Relaxed structures from a DFT study of SiCl3CH3 adsorbed on Si-terminated TaSi2(10-12)

They can include metastable forms and reference structures, such as a clean host or a free molecule. Learned potentials proposed many of the starting structures, and made any amorphous part.

A slab (CCl3H3Si61Ta27), relaxed in rev-vdW-DF2 with the first 45 atoms held:
95
Lattice="14.3049 0 0 -4.6427 10.6756 0 0 0 27.5" pbc="T T F"
Si 10.787 1.638 6
Si 6.519 2.264 6.038
Si -0.298 5.197 6
Si 9.74 5.822 6.038
Si 2.923 8.755 6
Si -1.344 9.381 6.038
Si 13.721 0.529 6.488
Si 2.636 4.087 6.488
Si 5.857 7.646 6.488
Ta 8.317 0.564 6.88
Si 4.068 1.101 6.86
Ta 11.538 4.123 6.88
Si 7.289 4.66 6.86
Ta 0.454 7.681 6.88
Si 10.509 8.218 6.86
Ta 0.257 3.004 7.31
Ta 3.478 6.563 7.31
Ta 6.698 10.121 7.31
Ta 1.67 0.107 7.74
Ta 4.891 3.665 7.74
Ta 8.112 7.224 7.74
Si 9.069 3.049 7.759
Si -2.015 6.607 7.759
Si 1.205 10.166 7.759
Si 12.182 1.921 8.132
Si 1.098 5.48 8.132
Si 4.319 9.038 8.132
Si 6.761 2.045 8.581
Si 2.493 2.671 8.62
Si 9.981 5.604 8.581
Si 5.714 6.229 8.62
Si -1.103 9.162 8.581
Si 8.935 9.788 8.62
Si 9.695 0.936 9.069
Si -1.389 4.494 9.069
Si 1.831 8.053 9.069
Si 0.042 1.508 9.442
Si 3.263 5.067 9.442
Si 6.483 8.625 9.442
Ta 4.291 0.971 9.461
Ta 7.512 4.53 9.461
Ta 10.733 8.088 9.461
Ta 10.536 3.411 9.891
Ta -0.548 6.97 9.891
Ta 2.672 10.528 9.891
Ta 11.948 0.515 10.301
Si 5.046 3.442 10.312
Ta 0.865 4.073 10.3
Si 8.267 7 10.313
Ta 4.086 7.632 10.302
Si -2.816 10.558 10.312
Si 8.179 2.326 10.698
Si 11.399 5.884 10.698
Si 0.315 9.444 10.698
Si 12.776 3.084 11.176
Si 1.693 6.643 11.175
Si 4.914 10.2 11.175
Si 2.702 2.459 11.258
Si 5.921 6.018 11.261
Si 9.14 9.574 11.251
Si 5.648 1.36 11.715
Si 8.87 4.918 11.714
Si -2.215 8.476 11.715
Ta 0.286 1.41 12.019
Ta 3.508 4.968 12.024
Ta 6.729 8.528 12.023
Si 10.403 1.926 12.209
Si -0.685 5.487 12.21
Si 2.539 9.044 12.211
Ta 3.323 0.231 12.387
Ta 6.545 3.789 12.387
Ta 9.766 7.348 12.388
Ta 7.913 0.915 12.841
Ta 11.135 4.473 12.841
Ta 0.049 8.032 12.841
Si 12.214 0.262 12.941
Si 1.12 3.825 12.935
Si 4.346 7.383 12.943
Si 4.156 2.668 13.24
Si 7.378 6.226 13.24
Si -3.721 9.788 13.23
Si 12.757 2.633 13.579
Si 8.867 3.314 13.621
Si 1.677 6.2 13.578
Si -2.219 6.875 13.625
Si 4.902 9.764 13.577
Si 1.001 10.431 13.622
H 1.691 2.4 15.534
Cl 13.59 0.218 16.524
C 1.615 2.429 16.632
Cl -2.146 10.015 16.66
H 0.861 3.176 16.921
H 2.591 2.722 17.046
Si 1.135 0.76 17.259
Cl 1.03 0.734 19.306

A slab (CCl3H3Si61Ta27), relaxed in rev-vdW-DF2 with the first 45 atoms held:
95
Lattice="14.3049 0 0 -4.6427 10.6756 0 0 0 27.5" pbc="T T F"
Si 10.787 1.638 6
Si 6.519 2.264 6.038
Si -0.298 5.197 6
Si 9.74 5.822 6.038
Si 2.923 8.755 6
Si -1.344 9.381 6.038
Si 13.721 0.529 6.488
Si 2.636 4.087 6.488
Si 5.857 7.646 6.488
Ta 8.317 0.564 6.88
Si 4.068 1.101 6.86
Ta 11.538 4.123 6.88
Si 7.289 4.66 6.86
Ta 0.454 7.681 6.88
Si 10.509 8.218 6.86
Ta 0.257 3.004 7.31
Ta 3.478 6.563 7.31
Ta 6.698 10.121 7.31
Ta 1.67 0.107 7.74
Ta 4.891 3.665 7.74
Ta 8.112 7.224 7.74
Si 9.069 3.049 7.759
Si -2.015 6.607 7.759
Si 1.205 10.166 7.759
Si 12.182 1.921 8.132
Si 1.098 5.48 8.132
Si 4.319 9.038 8.132
Si 6.761 2.045 8.581
Si 2.493 2.671 8.62
Si 9.981 5.604 8.581
Si 5.714 6.229 8.62
Si -1.103 9.162 8.581
Si 8.935 9.788 8.62
Si 9.695 0.936 9.069
Si -1.389 4.494 9.069
Si 1.831 8.053 9.069
Si 0.042 1.508 9.442
Si 3.263 5.067 9.442
Si 6.483 8.625 9.442
Ta 4.291 0.971 9.461
Ta 7.512 4.53 9.461
Ta 10.733 8.088 9.461
Ta 10.536 3.411 9.891
Ta -0.548 6.97 9.891
Ta 2.672 10.528 9.891
Ta 11.949 0.514 10.302
Si 5.047 3.442 10.312
Ta 0.865 4.073 10.303
Si 8.268 6.999 10.312
Ta 4.086 7.632 10.301
Si -2.817 10.559 10.312
Si 8.178 2.325 10.698
Si 11.399 5.884 10.698
Si 0.315 9.442 10.697
Si 12.777 3.084 11.175
Si 1.693 6.642 11.172
Si 4.913 10.199 11.172
Si 2.702 2.459 11.26
Si 5.923 6.018 11.258
Si 9.144 9.576 11.259
Si 5.649 1.36 11.714
Si 8.869 4.918 11.714
Si -2.215 8.477 11.715
Ta 0.288 1.411 12.024
Ta 3.51 4.969 12.021
Ta 6.73 8.527 12.02
Si 10.403 1.927 12.21
Si -0.681 5.484 12.209
Si 2.539 9.042 12.207
Ta 3.324 0.23 12.387
Ta 6.544 3.789 12.387
Ta 9.765 7.347 12.388
Ta 7.914 0.913 12.841
Ta 11.134 4.473 12.84
Ta 0.051 8.03 12.839
Si 12.21 0.264 12.943
Si 1.129 3.822 12.946
Si 4.348 7.384 12.94
Si 4.156 2.669 13.241
Si 7.375 6.227 13.24
Si -3.708 9.785 13.24
Si 12.761 2.643 13.577
Si 8.864 3.314 13.622
Si 1.678 6.198 13.572
Si -2.217 6.872 13.622
Si 4.913 9.766 13.573
Si 1.001 10.432 13.621
H 2.725 8.515 15.747
Cl 3.636 5.332 16.481
Cl 5.942 7.732 16.531
C 2.814 8.426 16.841
H 1.84 8.121 17.249
Si 4.102 7.176 17.276
H 3.086 9.408 17.254
Cl 4.279 6.964 19.307

A slab (CCl3H3Si61Ta27), relaxed in rev-vdW-DF2 with the first 45 atoms held:
95
Lattice="14.3049 0 0 -4.6427 10.6756 0 0 0 27.5" pbc="T T F"
Si 10.787 1.638 6
Si 6.519 2.264 6.038
Si -0.298 5.197 6
Si 9.74 5.822 6.038
Si 2.923 8.755 6
Si -1.344 9.381 6.038
Si 13.721 0.529 6.488
Si 2.636 4.087 6.488
Si 5.857 7.646 6.488
Ta 8.317 0.564 6.88
Si 4.068 1.101 6.86
Ta 11.538 4.123 6.88
Si 7.289 4.66 6.86
Ta 0.454 7.681 6.88
Si 10.509 8.218 6.86
Ta 0.257 3.004 7.31
Ta 3.478 6.563 7.31
Ta 6.698 10.121 7.31
Ta 1.67 0.107 7.74
Ta 4.891 3.665 7.74
Ta 8.112 7.224 7.74
Si 9.069 3.049 7.759
Si -2.015 6.607 7.759
Si 1.205 10.166 7.759
Si 12.182 1.921 8.132
Si 1.098 5.48 8.132
Si 4.319 9.038 8.132
Si 6.761 2.045 8.581
Si 2.493 2.671 8.62
Si 9.981 5.604 8.581
Si 5.714 6.229 8.62
Si -1.103 9.162 8.581
Si 8.935 9.788 8.62
Si 9.695 0.936 9.069
Si -1.389 4.494 9.069
Si 1.831 8.053 9.069
Si 0.042 1.508 9.442
Si 3.263 5.067 9.442
Si 6.483 8.625 9.442
Ta 4.291 0.971 9.461
Ta 7.512 4.53 9.461
Ta 10.733 8.088 9.461
Ta 10.536 3.411 9.891
Ta -0.548 6.97 9.891
Ta 2.672 10.528 9.891
Ta 11.948 0.515 10.302
Si 5.046 3.441 10.313
Ta 0.865 4.073 10.299
Si 8.266 7 10.313
Ta 4.086 7.632 10.302
Si -2.815 10.559 10.312
Si 8.179 2.326 10.698
Si 11.4 5.884 10.697
Si 0.315 9.444 10.698
Si 12.777 3.083 11.172
Si 1.692 6.642 11.177
Si 4.914 10.201 11.175
Si 2.7 2.459 11.259
Si 5.921 6.017 11.26
Si 9.141 9.574 11.253
Si 5.649 1.359 11.712
Si 8.869 4.918 11.713
Si -2.215 8.477 11.717
Ta 0.287 1.41 12.02
Ta 3.507 4.967 12.023
Ta 6.729 8.527 12.023
Si 10.403 1.927 12.211
Si -0.682 5.485 12.21
Si 2.539 9.043 12.21
Ta 3.324 0.231 12.388
Ta 6.545 3.789 12.388
Ta 9.765 7.347 12.388
Ta 7.913 0.915 12.84
Ta 11.134 4.475 12.841
Ta 0.05 8.03 12.841
Si 12.21 0.268 12.941
Si 1.121 3.819 12.94
Si 4.346 7.379 12.944
Si 4.158 2.668 13.238
Si 7.377 6.226 13.24
Si -3.72 9.787 13.231
Si 12.774 2.655 13.574
Si 8.867 3.315 13.621
Si 1.672 6.192 13.58
Si -2.218 6.874 13.623
Si 4.897 9.758 13.576
Si 1.003 10.431 13.619
H 14.013 0.605 15.735
Cl 1.913 3.095 16.448
Cl -1.74 10.588 16.544
C -0.199 0.698 16.828
H 13.368 1.429 17.191
Si 1.511 1.245 17.263
H 9.254 10.395 17.283
Cl 1.746 1.388 19.295

A slab (CCl3H3Si61Ta27), relaxed in rev-vdW-DF2 with the first 45 atoms held:
95
Lattice="14.3049 0 0 -4.6427 10.6756 0 0 0 27.5" pbc="T T F"
Si 10.787 1.638 6
Si 6.519 2.264 6.038
Si -0.298 5.197 6
Si 9.74 5.822 6.038
Si 2.923 8.755 6
Si -1.344 9.381 6.038
Si 13.721 0.529 6.488
Si 2.636 4.087 6.488
Si 5.857 7.646 6.488
Ta 8.317 0.564 6.88
Si 4.068 1.101 6.86
Ta 11.538 4.123 6.88
Si 7.289 4.66 6.86
Ta 0.454 7.681 6.88
Si 10.509 8.218 6.86
Ta 0.257 3.004 7.31
Ta 3.478 6.563 7.31
Ta 6.698 10.121 7.31
Ta 1.67 0.107 7.74
Ta 4.891 3.665 7.74
Ta 8.112 7.224 7.74
Si 9.069 3.049 7.759
Si -2.015 6.607 7.759
Si 1.205 10.166 7.759
Si 12.182 1.921 8.132
Si 1.098 5.48 8.132
Si 4.319 9.038 8.132
Si 6.761 2.045 8.581
Si 2.493 2.671 8.62
Si 9.981 5.604 8.581
Si 5.714 6.229 8.62
Si -1.103 9.162 8.581
Si 8.935 9.788 8.62
Si 9.695 0.936 9.069
Si -1.389 4.494 9.069
Si 1.831 8.053 9.069
Si 0.042 1.508 9.442
Si 3.263 5.067 9.442
Si 6.483 8.625 9.442
Ta 4.291 0.971 9.461
Ta 7.512 4.53 9.461
Ta 10.733 8.088 9.461
Ta 10.536 3.411 9.891
Ta -0.548 6.97 9.891
Ta 2.672 10.528 9.891
Ta 11.949 0.514 10.299
Si 5.047 3.442 10.313
Ta 0.865 4.073 10.302
Si 8.266 7.001 10.313
Ta 4.085 7.631 10.302
Si -2.816 10.558 10.312
Si 8.179 2.326 10.698
Si 11.399 5.883 10.697
Si 0.315 9.443 10.698
Si 12.777 3.081 11.17
Si 1.693 6.643 11.175
Si 4.913 10.201 11.173
Si 2.702 2.459 11.259
Si 5.923 6.019 11.26
Si 9.143 9.576 11.259
Si 5.648 1.361 11.714
Si 8.869 4.919 11.715
Si -2.214 8.476 11.713
Ta 0.288 1.411 12.021
Ta 3.508 4.969 12.023
Ta 6.729 8.529 12.022
Si 10.403 1.925 12.214
Si -0.681 5.485 12.21
Si 2.54 9.043 12.21
Ta 3.324 0.23 12.387
Ta 6.545 3.789 12.388
Ta 9.767 7.348 12.386
Ta 7.913 0.915 12.839
Ta 11.135 4.474 12.84
Ta 0.05 8.032 12.84
Si 12.212 0.272 12.935
Si 1.124 3.823 12.945
Si 4.347 7.38 12.944
Si 4.153 2.667 13.24
Si 7.377 6.229 13.241
Si -3.703 9.784 13.238
Si 12.78 2.66 13.575
Si 8.867 3.316 13.623
Si 1.675 6.2 13.578
Si -2.219 6.872 13.622
Si 4.896 9.76 13.575
Si 1.003 10.432 13.62
H 8.056 9.007 15.537
Cl 0.009 1.154 16.501
Cl 10.99 1.068 16.594
C 8.079 9.034 16.637
H 7.204 8.493 17.026
H 8.994 8.53 16.982
Si 12.695 0.107 17.233
Cl 12.754 0.198 19.28

A slab (CCl3H3Si61Ta27), relaxed in rev-vdW-DF2 with the first 45 atoms held:
95
Lattice="14.3049 0 0 -4.6427 10.6756 0 0 0 27.5" pbc="T T F"
Si 10.787 1.638 6
Si 6.519 2.264 6.038
Si -0.298 5.197 6
Si 9.74 5.822 6.038
Si 2.923 8.755 6
Si -1.344 9.381 6.038
Si 13.721 0.529 6.488
Si 2.636 4.087 6.488
Si 5.857 7.646 6.488
Ta 8.317 0.564 6.88
Si 4.068 1.101 6.86
Ta 11.538 4.123 6.88
Si 7.289 4.66 6.86
Ta 0.454 7.681 6.88
Si 10.509 8.218 6.86
Ta 0.257 3.004 7.31
Ta 3.478 6.563 7.31
Ta 6.698 10.121 7.31
Ta 1.67 0.107 7.74
Ta 4.891 3.665 7.74
Ta 8.112 7.224 7.74
Si 9.069 3.049 7.759
Si -2.015 6.607 7.759
Si 1.205 10.166 7.759
Si 12.182 1.921 8.132
Si 1.098 5.48 8.132
Si 4.319 9.038 8.132
Si 6.761 2.045 8.581
Si 2.493 2.671 8.62
Si 9.981 5.604 8.581
Si 5.714 6.229 8.62
Si -1.103 9.162 8.581
Si 8.935 9.788 8.62
Si 9.695 0.936 9.069
Si -1.389 4.494 9.069
Si 1.831 8.053 9.069
Si 0.042 1.508 9.442
Si 3.263 5.067 9.442
Si 6.483 8.625 9.442
Ta 4.291 0.971 9.461
Ta 7.512 4.53 9.461
Ta 10.733 8.088 9.461
Ta 10.536 3.411 9.891
Ta -0.548 6.97 9.891
Ta 2.672 10.528 9.891
Ta 11.949 0.514 10.302
Si 5.047 3.441 10.312
Ta 0.864 4.073 10.3
Si 8.267 7.001 10.312
Ta 4.085 7.632 10.3
Si -2.817 10.558 10.313
Si 8.179 2.326 10.698
Si 11.399 5.884 10.698
Si 0.315 9.442 10.698
Si 12.777 3.083 11.175
Si 1.692 6.643 11.177
Si 4.914 10.201 11.175
Si 2.698 2.457 11.251
Si 5.923 6.018 11.258
Si 9.143 9.576 11.261
Si 5.65 1.359 11.713
Si 8.869 4.919 11.715
Si -2.214 8.477 11.715
Ta 0.288 1.411 12.023
Ta 3.507 4.968 12.019
Ta 6.729 8.527 12.024
Si 10.403 1.927 12.211
Si -0.681 5.484 12.209
Si 2.537 9.045 12.211
Ta 3.325 0.231 12.388
Ta 6.545 3.789 12.386
Ta 9.766 7.347 12.387
Ta 7.913 0.914 12.841
Ta 11.134 4.473 12.841
Ta 0.05 8.031 12.841
Si 12.209 0.266 12.943
Si 1.129 3.819 12.941
Si 4.343 7.383 12.936
Si 4.145 2.671 13.228
Si 7.376 6.226 13.24
Si -3.705 9.786 13.24
Si 12.766 2.646 13.578
Si 8.865 3.314 13.622
Si 1.671 6.189 13.579
Si -2.218 6.872 13.62
Si 4.899 9.76 13.578
Si 1.001 10.433 13.624
H 4.773 5.687 15.49
Cl 2.438 3.427 16.503
C 4.677 5.735 16.586
Cl 5.683 2.687 16.696
H 3.889 6.457 16.846
H 5.633 6.076 17.01
Si 4.255 4.062 17.245
Cl 4.127 4.081 19.292
